Relaxed structures: amorphous Sb34Ge25Te41

A learned potential made each cell by melting and quenching, and DFT then relaxed it at 0 K.

A cell of the glass, with its volume free (25 Ge, 34 Sb and 41 Te atoms), relaxed in r2SCAN+rVV10:
100
Lattice="14.7275 0 0 0 14.7275 0 0 0 14.7275" pbc="T T T"
Te 0.78 6.127 0.247
Te 5.421 6.909 0.169
Sb 12.558 9.411 0.262
Ge 3.838 9.255 0.432
Sb 7.144 11.793 0.616
Ge 11.915 13.22 0.606
Sb 14.692 1.621 1.116
Sb 0.519 8.788 1.281
Te 5.824 14.196 1.308
Sb 9.008 6.831 1.429
Sb 13.267 4.805 1.619
Sb 8.235 1.283 1.894
Te 6.534 3.549 2.005
Te 9.902 12.477 2.199
Te 13.989 13.754 2.195
Sb 11.742 7.125 2.392
Te 2.342 1.015 2.617
Te 10.551 3.159 2.643
Te 5.294 10.211 2.577
Sb 3.284 12.279 2.755
Sb 2.759 4.186 2.951
Ge 11.291 10.178 2.957
Te 3.399 7.054 3.247
Te 8.844 9.042 3.468
Sb 0.744 11.218 3.843
Sb 0.58 7.208 3.925
Ge 7.001 12.875 4.081
Sb 4.892 2.867 4.34
Sb 11.678 14.667 4.476
Te 9.168 4.458 4.686
Te 7.675 0.767 4.751
Sb 13.534 2.211 4.823
Ge 1.051 0.719 4.964
Sb 10.536 7.16 5.146
Te 4.485 13.06 5.243
Sb 1.268 4.324 5.483
Ge 0.503 13.127 5.722
Ge 4.328 6.896 5.751
Sb 1.373 9.19 5.893
Te 11.646 10.024 5.941
Te 6.093 8.88 6.039
Te 5.918 4.857 6.059
Te 8.271 11.693 6.189
Ge 9.892 0.816 6.313
Te 13.178 6.347 6.483
Te 2.7 1.979 6.61
Sb 12.802 13.363 6.768
Ge 10.611 3.221 6.865
Ge 4.3 10.84 6.961
Ge 13.696 8.888 7.117
Sb 2.16 6.539 7.26
Sb 13.091 1.451 7.619
Te 9.261 6.921 8.031
Ge 6.397 11.941 8.04
Te 1.819 12.559 7.966
Te 6.325 1.537 8.128
Ge 9.545 9.684 8.139
Ge 13.222 4.596 8.517
Sb 9.813 13.867 8.485
Ge 6.215 7.89 8.669
Te 3.131 4.17 9.163
Ge 7.227 14.035 9.169
Te 9.264 3.278 9.258
Sb 0.625 0.997 9.363
Te 3.591 8.53 9.38
Ge 13.502 9.715 9.497
Te 7.237 10.148 9.847
Sb 11.027 5.47 9.865
Ge 0.124 11.812 9.874
Ge 10.955 1.152 10.005
Te 0.344 5.915 10.152
Te 11.085 10.214 10.353
Sb 5.152 2.615 10.502
Te 13.44 13.936 10.604
Te 3.776 0.084 10.981
Te 6.454 5.591 10.968
Sb 3.639 6.265 11.132
Ge 14.134 8.091 11.264
Sb 0.469 2.945 11.567
Sb 2.12 11.494 11.664
Sb 6.484 13.709 11.739
Sb 9.988 7.488 11.936
Te 12.423 3.299 11.97
Ge 9.934 0.27 12.327
Te 7.533 1.497 12.731
Te 1.459 8.912 12.668
Te 9.161 12.523 12.847
Ge 6.545 8.399 12.885
Ge 12.448 7.579 13.001
Te 5.155 10.802 13.345
Sb 12.964 11.803 13.297
Sb 0.933 0.525 13.403
Te 3.467 3.547 13.489
Ge 3.667 0.824 13.676
Sb 6.182 4.358 13.657
Te 9.638 5.085 13.673
Ge 12.327 5.222 13.855
Sb 0.919 12.4 14.155
Te 8.899 9.047 14.292
Te 11.429 0.918 14.496

A cell of the glass, with its volume free (25 Ge, 34 Sb and 41 Te atoms), relaxed in r2SCAN+rVV10:
100
Lattice="14.8052 0 0 0 14.8052 0 0 0 14.8052" pbc="T T T"
Sb 1.573 10.315 0.564
Ge 3.435 8.371 0.715
Te 13.091 12.878 1.01
Te 6.83 6.583 1.06
Te 4.628 12.365 1.079
Te 3.489 1.774 1.188
Sb 9.653 1.918 1.159
Te 8.809 12.321 1.304
Te 13.162 2.766 1.568
Sb 5.729 0.09 1.781
Te 2.358 6.21 1.843
Sb 1.741 14.477 1.863
Te 10.575 5.998 2.316
Sb 5.642 8.849 2.263
Te 14.085 8.602 2.612
Sb 5.416 4.665 2.655
Sb 13.366 5.393 2.714
Ge 0.051 1.464 3.044
Sb 9.548 14.446 2.974
Ge 12.052 13.628 3.274
Sb 11.016 8.694 3.597
Te 7.693 3.286 3.702
Ge 1.464 7.726 3.787
Te 8.337 9.519 4.215
Sb 14.562 10.987 4.221
Te 1.543 3.112 4.474
Te 5.144 6.938 4.481
Te 2.858 9.901 4.495
Te 6.065 12.884 4.566
Ge 9.455 5.104 4.699
Te 11.747 11.446 4.837
Sb 13.523 0.239 5.028
Ge 7.781 7.072 5.029
Sb 5.189 0.749 5.226
Te 11.416 2.811 5.169
Sb 1.158 13.521 5.476
Ge 8.592 13.097 5.636
Sb 13.283 5.149 5.666
Te 1.199 6.562 6.123
Sb 11.288 7.246 6.153
Sb 2.517 1.151 6.298
Ge 5.739 10.671 6.405
Sb 8.499 0.9 6.624
Te 5.14 4.237 6.561
Ge 14.753 10.362 6.841
Sb 2.296 9.104 7.217
Ge 12.102 13.061 7.195
Te 7.844 7.395 7.634
Ge 12.91 8.901 7.604
Ge 6.082 0.687 7.815
Ge 11.687 2.719 7.774
Ge 5.33 8.212 7.862
Te 3.783 11.913 7.874
Te 7.819 11.661 7.961
Sb 14.722 12.771 8.019
Te 14.215 2.276 8.285
Ge 4.557 5.872 8.525
Te 10.5 0.447 8.623
Sb 8.195 3.84 8.707
Te 11.267 10.759 8.654
Sb 3.976 2.272 8.848
Ge 5.878 13.238 8.85
Sb 10.844 4.971 9.023
Te 2.167 4.931 9.086
Te 13.734 7.371 9.565
Te 2.379 0.056 10.011
Te 5.552 9.344 10.304
Sb 6.366 5.264 10.437
Sb 8.052 1.553 10.539
Te 9.59 8.055 10.692
Sb 13.402 1.663 10.946
Ge 12.234 10.696 11.145
Ge 7.745 11.134 11.219
Ge 11.809 3.884 11.274
Te 14.682 11.434 11.326
Sb 5.559 2.752 11.482
Ge 12.122 8.171 11.526
Te 2.289 8.495 11.538
Te 5.992 13.218 11.46
Ge 1.193 5.745 11.581
Ge 6.256 7.512 12.1
Te 10.533 12.462 12.139
Ge 9.894 2.623 12.19
Te 0.503 2.96 12.546
Sb 2.649 1.073 12.607
Sb 11.925 5.95 13.121
Te 3.252 4.947 13.169
Sb 0.019 9.07 13.21
Ge 4.02 7.426 13.264
Sb 8.671 7.961 13.388
Sb 3.065 12.024 13.531
Te 8.711 4.431 13.693
Te 11.162 0.894 13.759
Te 7.148 10.303 13.768
Sb 0.921 13.953 13.904
Sb 6.238 3.194 14.299
Te 14.387 6.204 14.325
Sb 7.502 0.641 14.401
Ge 10.951 11.751 14.682
Te 11.359 9.225 14.797

A cell of the glass, with its volume free (25 Ge, 34 Sb and 41 Te atoms), relaxed in r2SCAN+rVV10:
100
Lattice="14.6981 0 0 0 14.6981 0 0 0 14.6981" pbc="T T T"
Sb 1.049 12.492 0.25
Te 11.685 13.86 0.32
Te 1.234 4.072 0.468
Ge 13.091 9.109 0.617
Ge 8.589 2.202 1.047
Sb 8.286 14.207 1.103
Te 4.943 4.97 1.238
Sb 6.251 8.631 1.207
Sb 9.202 5.743 1.377
Te 0.893 0.25 1.818
Te 1.46 7.538 1.844
Te 12.431 2.877 2.133
Sb 5.134 2.211 2.154
Te 9.404 10.905 2.271
Te 14.16 11.266 2.254
Te 3.534 11.341 2.354
Sb 10.991 8.591 2.472
Ge 12.793 0.214 2.714
Te 6.054 13.765 2.758
Sb 6.836 6.317 2.929
Ge 1.526 9.833 3.213
Sb 9.758 2.81 3.443
Ge 5.584 9.995 3.413
Sb 9.737 14.603 3.655
Sb 2.752 6.037 3.929
Ge 2.404 13.773 3.921
Sb 0.966 3.723 3.961
Sb 3.127 1.751 4.208
Te 13.514 6.745 4.294
Ge 7.915 10.409 4.379
Sb 12.588 9.475 4.691
Te 6.902 3.547 4.86
Sb 8.878 7.993 5.144
Ge 7.31 14.519 5.123
Te 4.727 8.349 5.345
Sb 0.079 13.34 5.457
Ge 1.084 7.238 5.685
Sb 0.933 9.928 5.896
Te 13.349 1.08 6.02
Ge 8.076 12.218 6.096
Te 4.517 12.65 6.065
Te 10.832 12.108 6.25
Sb 4.936 1.961 6.484
Te 11.325 4.151 6.6
Ge 12.667 6.393 6.817
Ge 11.106 8.379 6.833
Sb 0.987 3.535 6.882
Te 3.702 4.563 6.92
Ge 8.078 4.821 6.984
Sb 3.633 10.246 7.203
Te 9.157 1.148 7.316
Sb 7.087 7.439 7.29
Sb 1.811 13.062 7.734
Sb 11.644 14.548 8.035
Sb 0.362 6.2 8.061
Sb 7.021 10.721 8.123
Ge 11.185 10.411 8.279
Te 2.596 0.941 8.494
Te 9.425 7.303 8.997
Te 0.458 9.322 9.147
Te 6.977 4.133 9.411
Sb 11.083 4.189 9.484
Te 14.247 13.384 9.525
Ge 9.038 2.42 9.603
Ge 13.249 10.977 9.63
Ge 4.074 3.988 9.67
Te 5.949 0.508 9.936
Sb 9.146 9.989 9.969
Ge 6.116 12.535 9.953
Te 3.853 6.631 10.189
Te 12.359 1.767 10.295
Te 3.674 11.898 10.598
Te 12.519 7.586 10.83
Te 0.846 4 10.883
Te 10.041 13.149 10.859
Ge 3.485 14.624 11.083
Ge 10.013 1.051 11.603
Ge 7.633 12.775 11.912
Te 7.315 7 12.147
Sb 5.607 9.269 12.077
Ge 13.236 11.182 12.146
Te 9.898 4.364 12.428
Ge 0.021 7.247 12.362
Te 0.628 0.572 12.495
Te 4.579 3.275 12.618
Sb 2.578 5.548 12.574
Sb 6.87 0.503 12.773
Ge 11.102 6.677 12.886
Te 0.688 9.902 12.971
Sb 14.127 3.161 13.207
Ge 13.749 13.338 13.407
Te 11.321 10.402 13.724
Te 7.21 10.985 13.728
Te 4.637 13.934 13.841
Sb 9.102 8.03 14.117
Sb 10.967 1.974 14.301
Sb 7.459 4.284 14.26
Te 3.924 8.489 14.267
Te 13.174 6.16 14.404
Sb 3.124 1.692 14.648

A cell of the glass, with its volume free (25 Ge, 34 Sb and 41 Te atoms), relaxed in r2SCAN+rVV10:
100
Lattice="14.7526 0 0 0 14.7526 0 0 0 14.7526" pbc="T T T"
Te 12.317 3.188 0.198
Te 9.659 9.702 0.206
Te 2.356 9.435 0.322
Sb 6.695 5.495 0.513
Sb 11.369 13.305 0.924
Te 8.695 1.075 1.043
Te 6.054 11.138 0.952
Te 2.703 13.541 1.114
Ge 6.406 14.582 1.273
Te 4.66 1.863 1.651
Sb 13.931 5.428 1.925
Ge 11.47 8.314 1.859
Ge 3.627 11.093 2.058
Te 9.707 6.255 2.191
Sb 14.371 0.864 2.28
Te 13.036 11.445 2.343
Sb 1.18 3.359 2.367
Ge 6.348 3.75 2.535
Ge 10.942 3.272 2.742
Sb 4.695 7.441 2.957
Te 8.653 11.961 3.144
Ge 6.155 12.891 3.165
Ge 8.429 2.511 3.33
Te 0.904 7.372 3.312
Te 11.873 0.781 3.61
Sb 0.637 13.529 4.04
Sb 4.55 4.828 4.21
Sb 7.201 7.807 4.442
Te 10.739 8.84 4.463
Te 12.359 4.77 4.602
Ge 11.714 11.244 4.617
Te 1.921 10.455 4.904
Te 3.085 14.741 4.854
Te 7.371 0.679 4.974
Sb 9.982 13.301 5.117
Sb 1.504 3.473 5.241
Ge 3.894 8.634 5.213
Sb 0.57 6.153 5.839
Te 6.033 10.036 5.785
Sb 13.574 2.591 5.991
Te 8.865 4.48 5.962
Sb 6.309 5.729 6.323
Sb 3.595 12.396 6.305
Ge 13.319 11.354 6.445
Sb 14.068 13.941 6.609
Ge 0.208 9.493 6.818
Te 4.828 2.195 6.939
Ge 8.191 2.146 7.148
Te 3.069 7.024 7.136
Te 10.696 1.262 7.563
Te 12.231 7.501 7.594
Te 9.141 11.929 7.719
Ge 1.555 13.136 7.903
Sb 2.489 2.59 8.508
Sb 11.733 10.75 8.543
Sb 5.358 14.186 8.48
Sb 12.982 3.753 8.636
Sb 9.591 7.144 8.602
Ge 3.78 9.832 8.935
Sb 6.39 3.604 9.033
Te 6.143 8.145 9.002
Te 0.909 10.84 9.052
Ge 10.12 13.995 9.122
Sb 0.518 5.175 9.629
Sb 2.817 14.723 9.755
Sb 10.204 4.617 9.859
Sb 13.758 7.62 9.949
Te 12.393 13.139 10.072
Ge 6.643 1.18 10.173
Te 3.903 4.14 10.43
Te 5.038 11.904 10.382
Ge 7.279 10.211 10.484
Sb 13.318 1.715 10.655
Ge 8.784 0.124 10.992
Te 10.118 8.714 11.012
Te 2.756 8.488 11.157
Ge 5.165 7.055 11.3
Te 7.744 5.285 11.38
Sb 12.022 6.087 11.678
Te 10.746 1.632 12.057
Sb 14.162 4.127 12.224
Te 1.481 12.405 12.154
Te 8.152 12.834 12.571
Te 5.877 1.406 12.688
Te 6.36 9.055 12.844
Ge 3.547 10.467 12.864
Te 13.478 10.037 12.983
Ge 8.742 7.658 13.141
Ge 3.268 14.158 13.197
Te 1.64 1.765 13.272
Sb 11.064 11.553 13.257
Sb 8.219 3.529 13.697
Ge 3.943 2.766 13.92
Ge 5.768 13.349 13.901
Ge 12.593 7.693 14.03
Te 0.275 6.571 14.138
Te 4.065 5.323 14.212
Sb 10.441 5.331 14.338
Sb 13.645 14.581 14.422
Sb 0.457 11.957 14.728

A cell of the glass, with its volume free (25 Ge, 34 Sb and 41 Te atoms), relaxed in r2SCAN+rVV10:
100
Lattice="14.655 0 0 0 14.655 0 0 0 14.655" pbc="T T T"
Ge 11.947 2.097 0.198
Te 13.18 9.564 0.209
Sb 12.796 5.115 0.259
Te 12.24 13.8 0.41
Ge 4.148 9.622 0.51
Te 1.281 11.844 0.504
Te 4.746 2.139 0.651
Te 5.16 7.132 0.698
Ge 2.994 14.329 0.752
Sb 6.669 10.605 0.986
Sb 9.71 11.676 1.021
Ge 7.881 2.153 1.107
Te 7.613 4.746 1.653
Sb 0.104 6.644 1.696
Te 9.567 7.623 1.753
Sb 14.503 2.389 2.045
Sb 2.571 5.176 2.328
Ge 7.149 14.478 2.414
Te 4.908 12.854 2.465
Sb 14.149 14.208 2.529
Te 2.511 9.429 2.624
Te 10.229 1.873 2.656
Sb 11.33 9.594 2.939
Sb 11.273 4.501 3.118
Sb 2.495 2.432 3.338
Te 6.657 9.325 3.628
Te 9.141 12.973 3.582
Sb 13.039 7.335 3.917
Ge 13.165 3.012 4.324
Te 5.596 5.793 4.331
Ge 4.206 9.39 4.594
Sb 12.398 0.411 4.689
Te 13.032 11.685 4.772
Sb 3.807 13.921 4.873
Sb 9.335 5.349 5.056
Sb 0.17 9.257 5.181
Sb 5.303 3.204 5.348
Te 9.839 9.136 5.468
Ge 7.836 11.338 5.524
Sb 0.789 3.246 5.814
Te 1.516 6.539 5.772
Ge 4.051 7.238 5.912
Te 0.335 0.358 5.989
Sb 8.333 2.823 5.983
Te 3.056 11.372 6.073
Te 6.291 13.844 6.362
Ge 11.252 11.033 6.584
Te 11.422 6.001 6.939
Te 9.609 12.967 7.305
Sb 11.201 1.63 7.478
Te 3.953 4.156 7.724
Sb 7.894 6.767 7.746
Sb 14.035 8.289 7.773
Te 6.496 9.776 7.878
Ge 14.194 12.555 7.926
Te 3.183 0.315 8.081
Ge 12.152 3.973 8.379
Sb 5.085 7.134 8.398
Ge 14.604 3.589 8.454
Te 7.885 3.956 8.536
Sb 4.757 12.524 8.466
Ge 5.232 2.03 8.893
Te 12.419 10.492 8.872
Ge 12.925 14.617 8.882
Sb 1.577 9.207 9.392
Te 1.525 5.191 9.784
Sb 9.613 1.594 9.939
Ge 14.449 1.636 9.935
Ge 9.42 12.133 9.912
Te 1.311 12.016 9.977
Te 9.214 7.578 10.105
Ge 7.898 9.862 10.299
Te 7.088 13.511 10.515
Sb 10.961 4.003 10.801
Sb 1.997 0.437 10.892
Te 11.285 14.067 10.979
Te 12.846 7 11.185
Te 3.907 2.56 11.307
Sb 3.528 7.352 11.377
Ge 14.495 9.073 11.512
Te 5.608 9.326 11.86
Sb 13.138 2.623 12.065
Te 6.612 4.706 12.076
Ge 12.759 10.868 12.503
Sb 14.619 5.045 12.583
Te 9.733 10.294 12.831
Ge 5.746 1.222 12.884
Ge 6.65 12.118 12.939
Te 4.307 13.474 13.052
Ge 2.791 10.664 13.225
Ge 4.452 5.692 13.273
Te 9.497 2.33 13.439
Te 1.558 8.139 13.383
Ge 14.283 12.976 13.37
Te 0.912 0.749 13.606
Sb 8.888 5.102 13.771
Sb 11.35 7.545 13.958
Sb 7.649 8.384 14.052
Sb 2.622 3.96 14.295
Te 8.16 13.868 14.537

A cell of the glass, with its volume free (25 Ge, 34 Sb and 41 Te atoms), relaxed in r2SCAN+rVV10:
100
Lattice="14.8074 0 0 0 14.8074 0 0 0 14.8074" pbc="T T T"
Sb 11.673 1.715 0.126
Te 12.707 8.997 0.104
Te 9.931 4.799 0.94
Ge 0.957 3.543 0.986
Te 1.175 10.795 1.496
Sb 2.799 13.092 1.549
Ge 9.358 7.302 1.716
Sb 7.968 0.41 1.781
Te 13.185 3.503 1.756
Te 5.875 4.896 1.758
Te 5.227 1.002 1.868
Te 1.415 6.25 2.045
Ge 6.68 7.497 1.966
Ge 4.494 8.892 2.042
Sb 14.704 14.227 2.124
Te 5.236 11.426 2.251
Sb 12.622 12.276 2.438
Te 8.801 10.769 2.836
Sb 11.724 7.536 3.064
Te 1.903 2.274 3.216
Sb 9.482 2.323 3.412
Te 11.238 14.32 3.838
Sb 13.501 1.388 3.928
Sb 2.664 8.253 3.942
Sb 8.067 4.792 4.127
Ge 1.835 4.724 4.17
Ge 10.464 9.526 4.37
Ge 4.639 1.128 4.537
Ge 6.813 10.855 4.651
Te 14.135 11.386 4.667
Te 3.047 13.714 4.842
Sb 4.128 5.94 4.865
Te 6.734 8.028 5.013
Te 10.771 5.695 5.131
Te 6.751 14.147 5.172
Te 14.35 4.917 5.416
Ge 8.457 1.331 5.681
Ge 11.911 10.84 5.871
Te 3.52 10.318 6.262
Sb 9.559 8.029 6.42
Sb 6.942 3.467 6.484
Sb 0.881 9.261 6.636
Te 14.223 14.475 6.572
Ge 2.026 14.686 7.084
Te 2.74 2.439 7.169
Ge 10.583 12.569 7.25
Ge 9.998 0.274 7.321
Te 8.362 11.105 7.35
Ge 0.44 3.604 7.491
Te 12.212 8.856 7.51
Ge 6.579 13.104 7.707
Sb 4.015 6.1 7.757
Sb 5.669 8.476 7.786
Te 11.343 2.57 7.908
Ge 13.784 1.719 8.129
Ge 1.695 7.323 8.311
Ge 4.288 11.923 8.421
Sb 8.728 4.746 8.513
Te 0.422 10.898 8.945
Te 8.011 0.125 9.064
Ge 0.281 5.409 9.129
Te 12.502 5.207 9.212
Te 7.738 7.272 9.425
Sb 2.452 13.537 9.582
Te 11.733 12.405 9.766
Te 4.599 0.53 10.313
Te 14.327 0.591 10.4
Sb 2.109 9.004 10.384
Sb 4.831 10.138 10.419
Te 7.738 3.32 10.727
Sb 3.824 3.785 10.698
Sb 11.058 9.734 10.908
Te 13.234 7.962 10.983
Ge 1.171 4.329 11.127
Te 4.153 6.643 11.28
Te 7.8 11.523 11.261
Sb 9.704 13.645 11.48
Ge 14.435 2.665 12.034
Sb 7.252 5.74 12.273
Te 10.039 6.669 12.337
Sb 11.775 3.05 12.388
Te 14.52 11.804 12.494
Sb 0.315 9.002 12.874
Ge 4.188 11.078 12.982
Sb 5.15 14.731 13.052
Ge 12.157 10.876 13.161
Te 0.763 5.793 13.266
Sb 2.667 13.288 13.298
Te 4.282 3.339 13.44
Sb 6.585 12.157 13.742
Sb 1.18 1.57 13.904
Ge 11.89 5.371 13.89
Sb 3.519 6.067 14.02
Te 8.101 1.676 14.089
Te 6.697 8.383 14.136
Te 10.653 12.771 14.137
Sb 9.566 8.77 14.258
Sb 13.739 14.68 14.322
Ge 7.587 4.25 14.568
Sb 3.02 9.273 14.65
